Relaxed surfaces of GaAsGe8 (Imm2)

Miller indices refer to the conventional cell with roughly a = 4.0 Å, b = 20.1 Å, c = 5.7 Å. A slab's termination, or an adsorbate's site, needn't be the most stable one. Unless it was free, the lattice is the bulk crystal's, which may come from another functional.

A (010) slab (2 As, 2 Ga and 16 Ge atoms), relaxed in r2SCAN with the first 8 atoms held:
20
Lattice="4.0137 0 0 0 5.6781 0 0 0 32.0315" pbc="T T F"
Ge 0 0.027 12.981
Ge 2.007 1.444 13.017
Ga 2.007 2.855 15.016
As 0 4.303 15.016
Ge 2.007 1.444 17.015
Ge 0 0.027 17.052
Ge 0 4.217 19.015
Ge 2.007 2.799 19.058
Ge 0 4.47 6.692
Ge 2.007 3.244 7.439
Ge 0 5.624 8.945
Ge 2.007 1.372 8.967
Ge 2.007 2.812 10.985
Ge 0 4.236 10.99
Ge 0 5.642 21.023
Ge 2.007 1.391 21.073
Ge 2.007 2.833 23.077
Ge 0 4.25 23.067
Ga 0 0.43 24.634
As 2.007 1.682 25.269

A (010) slab (4 As, 4 Ga and 32 Ge atoms), relaxed in r2SCAN:
40
Lattice="4.0137 0 0 0 11.3561 0 0 0 34.0308" pbc="T T F"
As 0 4.477 6.778
Ga 2.007 3.295 7.451
Ge 2.007 7.269 8.675
Ge 0 5.777 8.909
Ge 2.007 1.369 8.963
Ge 0 0.045 9.26
Ge 0 4.258 10.885
Ge 2.007 8.332 10.913
Ge 2.007 2.815 11.03
Ge 0 9.754 11.031
Ge 2.007 1.336 13.004
Ge 0 5.581 12.963
Ge 2.007 7.002 12.989
Ge 0 11.274 12.995
Ge 2.007 2.82 14.979
Ge 0 4.233 15.009
Ge 2.007 8.472 14.971
Ge 0 9.89 15.027
As 2.007 1.408 17.015
Ga 0 5.637 17.015
As 2.007 7.083 17.015
Ga 0 11.322 17.015
Ge 0 4.233 19.022
Ge 0 9.89 19.003
Ge 2.007 2.82 19.052
Ge 2.007 8.472 19.06
Ge 2.007 1.336 21.027
Ge 2.007 7.002 21.041
Ge 0 11.274 21.036
Ge 0 5.581 21.067
Ge 2.007 2.815 23.001
Ge 0 9.754 22.999
Ge 0 4.258 23.146
Ge 2.007 8.332 23.118
Ge 0 0.045 24.771
Ge 2.007 1.369 25.068
Ge 0 5.777 25.122
Ge 2.007 7.269 25.356
Ga 2.007 3.295 26.58
As 0 4.477 27.253

A (011) slab (6 As, 6 Ga and 48 Ge atoms), relaxed in r2SCAN with the first 28 atoms held:
60
Lattice="8.0274 0 0 2.0069 10.4389 0 0 0 29.5182" pbc="T T F"
Ge 4.014 5.423 11.282
Ge 8.027 5.423 11.282
Ge 2.007 9.68 11.62
Ge 6.021 9.68 11.62
Ga 4.014 1.549 12.434
Ga 8.027 1.549 12.434
Ge 2.007 5.767 12.657
Ge 6.021 5.767 12.657
Ge 2.007 8.083 13.48
Ge 6.021 8.083 13.48
As 2.007 1.942 13.828
As 6.021 1.942 13.828
Ge 2.007 4.282 14.623
Ge 6.021 4.282 14.623
Ge 4.014 8.51 14.832
Ge 8.027 8.51 14.832
Ge 2.007 0.365 15.73
Ge 6.021 0.365 15.73
Ge 4.014 4.633 15.997
Ge 8.027 4.633 15.997
Ge 4.014 6.967 16.746
Ge 8.027 6.967 16.746
Ge 4.014 0.785 17.084
Ge 8.027 0.785 17.084
Ga 4.014 3.093 17.898
Ga 8.027 3.093 17.898
Ge 2.007 7.311 18.121
Ge 6.021 7.311 18.121
Ge 5.447 4.378 6.825
Ge 3.03 4.563 7.606
Ga 2.03 9.378 7.566
Ga 6.03 9.302 7.716
Ge 5.975 6.741 7.925
Ge 2.037 6.776 8.004
As 2.035 0.293 8.224
As 6.019 0.297 8.23
Ge 5.943 2.892 8.949
Ge 2.036 2.821 9.065
Ge 7.996 6.93 9.36
Ge 4.045 7.014 9.44
Ge 8.034 9.24 10.269
Ge 4.009 9.304 10.296
Ge 7.974 3.087 10.424
Ge 4.035 3.073 10.52
Ge 1.982 9.67 18.984
Ge 6.034 9.637 19.073
As 2.014 3.366 19.201
As 6.023 3.466 19.249
Ge 1.996 5.681 19.966
Ge 5.977 5.792 20.069
Ge 8.074 9.971 20.527
Ge 3.966 10.051 20.462
Ge 2.059 2.104 21.343
Ge 5.896 2.084 21.33
Ge 8.051 5.859 21.407
Ge 3.961 5.67 21.507
Ge 3.031 8.002 21.696
Ge 7.99 3.266 22.095
Ge 8.669 8.209 22.403
Ge 3.98 3.153 22.672

A (101) slab (4 As, 4 Ga and 32 Ge atoms), relaxed in r2SCAN with the first 20 atoms held:
40
Lattice="6.9534 0 0 -3.4767 10.0454 0 0 0 24.6316" pbc="T T F"
Ge 4.603 3.999 10.248
Ge 1.127 6.047 10.248
As 4.674 0 10.297
Ge 1.181 1.999 10.286
Ge -2.296 8.046 10.286
Ga 2.333 0 11.1
Ge 5.818 2.035 11.107
Ge 2.287 4.041 11.068
Ge -1.189 6.004 11.068
Ge 2.342 8.01 11.107
Ge 2.286 3.999 13.525
Ge -1.19 6.047 13.525
As 2.357 0 13.575
Ge 5.817 1.999 13.563
Ge 2.34 8.046 13.563
Ge -0.03 4.041 14.346
Ge 3.447 6.004 14.346
Ga 0.016 0 14.378
Ge 3.502 2.035 14.384
Ge 0.025 8.01 14.384
Ge -0.044 3.98 6.643
Ge 3.433 6.065 6.643
As 0.125 0 6.788
Ge 3.487 2.065 7.55
Ge 0.011 7.98 7.55
Ge 4.666 4.184 7.731
Ge 1.189 5.861 7.731
Ga 4.832 0 7.773
Ge 1.046 2.051 7.799
Ge -2.431 7.994 7.799
As 0.154 0 16.86
Ge 3.342 2.017 16.895
Ge 0.06 3.843 16.862
Ge 3.537 6.202 16.862
Ge -0.135 8.029 16.895
Ga 4.711 0 17.159
Ge 4.613 4.05 17.194
Ge 1.136 5.996 17.194
Ge 1.138 1.955 18.12
Ge -2.338 8.091 18.12

A (051) slab (4 As, 4 Ga and 32 Ge atoms), relaxed in r2SCAN with the first 20 atoms held:
40
Lattice="4.0137 0 0 2.0069 17.39 0 0 0 24.6677" pbc="T T F"
Ge 4.014 6.937 10.25
Ga 4.014 0.013 10.301
Ge 2.007 3.515 10.286
Ge 2.007 10.388 10.288
Ge 4.014 13.919 10.329
As 2.007 1.195 11.138
Ge 4.014 4.651 11.134
Ge 2.007 8.069 11.104
Ge 4.014 11.57 11.072
Ge 2.007 15.096 11.118
Ge 4.014 11.572 13.53
Ge 2.007 1.164 13.609
Ga 4.014 4.648 13.581
Ge 2.007 8.15 13.566
Ge 2.007 15.023 13.568
Ge 4.014 2.341 14.398
As 2.007 5.83 14.418
Ge 4.014 9.286 14.414
Ge 2.007 12.704 14.384
Ge 4.014 16.205 14.352
Ge 4.014 9.251 6.567
Ge 4.014 16.094 6.617
Ge 4.014 2.011 7.4
Ge 2.007 5.713 7.351
Ga 2.007 12.497 7.571
Ge 4.014 7.026 7.718
Ge 2.007 3.325 7.821
Ge 2.007 10.103 7.79
As 4.014 13.9 7.845
Ge 2.007 17.047 7.753
Ge 4.014 8.047 16.738
Ge 4.014 16.784 16.725
Ge 4.014 0.888 16.77
Ge 2.007 6.555 16.763
Ge 2.007 13.389 16.82
Ge 4.014 3.283 17.045
Ga 4.014 10.261 17.706
Ge 2.007 4.345 18.05
Ge 4.014 14.564 17.995
As 2.007 11.461 18.349

A (051) slab (4 As, 4 Ga and 32 Ge atoms), relaxed in r2SCAN with the first 20 atoms held:
40
Lattice="4.0137 0 0 2.0069 17.39 0 0 0 24.6677" pbc="T T F"
Ge 4.014 6.937 10.25
Ga 4.014 0.013 10.301
Ge 2.007 3.515 10.286
Ge 2.007 10.388 10.288
Ge 4.014 13.919 10.329
As 2.007 1.195 11.138
Ge 4.014 4.651 11.134
Ge 2.007 8.069 11.104
Ge 4.014 11.57 11.072
Ge 2.007 15.096 11.118
Ge 4.014 11.572 13.53
Ge 2.007 1.164 13.609
Ga 4.014 4.648 13.581
Ge 2.007 8.15 13.566
Ge 2.007 15.023 13.568
Ge 4.014 2.341 14.398
As 2.007 5.83 14.418
Ge 4.014 9.286 14.414
Ge 2.007 12.704 14.384
Ge 4.014 16.205 14.352
Ge 4.014 9.253 6.581
Ge 4.014 16.115 6.62
Ge 2.007 5.73 7.293
Ge 4.014 2.035 7.402
Ga 2.007 12.514 7.573
Ge 4.014 7.03 7.727
Ge 2.007 3.351 7.815
Ge 2.007 10.117 7.789
As 4.014 13.921 7.845
Ge 2.007 17.068 7.759
Ge 4.014 8.066 16.74
Ge 4.014 16.848 16.721
Ge 4.014 0.926 16.759
Ge 2.007 6.575 16.759
Ge 2.007 13.408 16.835
Ge 4.014 3.317 17.071
Ga 4.014 10.282 17.708
Ge 4.014 14.551 17.816
Ge 2.007 4.381 18.058
As 2.007 11.457 18.352
